Relaxed surfaces of CdScTe (P4/nmm)

Miller indices refer to the conventional cell with roughly a = 4.1 Å, c = 8.1 Å. A slab's termination, or an adsorbate's site, needn't be the most stable one. Unless it was free, the lattice is the bulk crystal's, which may come from another functional.

A (001) slab (4 Cd, 4 Sc and 4 Te atoms), relaxed in r2SCAN+rVV10 with the first 4 atoms held:
12
Lattice="4.1005 0 0 0 4.1005 0 0 0 29.6138" pbc="T T F"
Cd 3.075 1.025 13.504
Cd 1.025 3.075 13.504
Sc 3.075 3.075 16.109
Te 1.025 1.025 16.543
Te 1.025 1.025 7.083
Sc 3.075 3.075 7.808
Sc 1.025 1.025 10.018
Te 3.075 3.075 10.653
Te 3.075 3.075 19.109
Sc 1.025 1.025 19.646
Cd 3.075 1.025 22.175
Cd 1.025 3.075 22.175
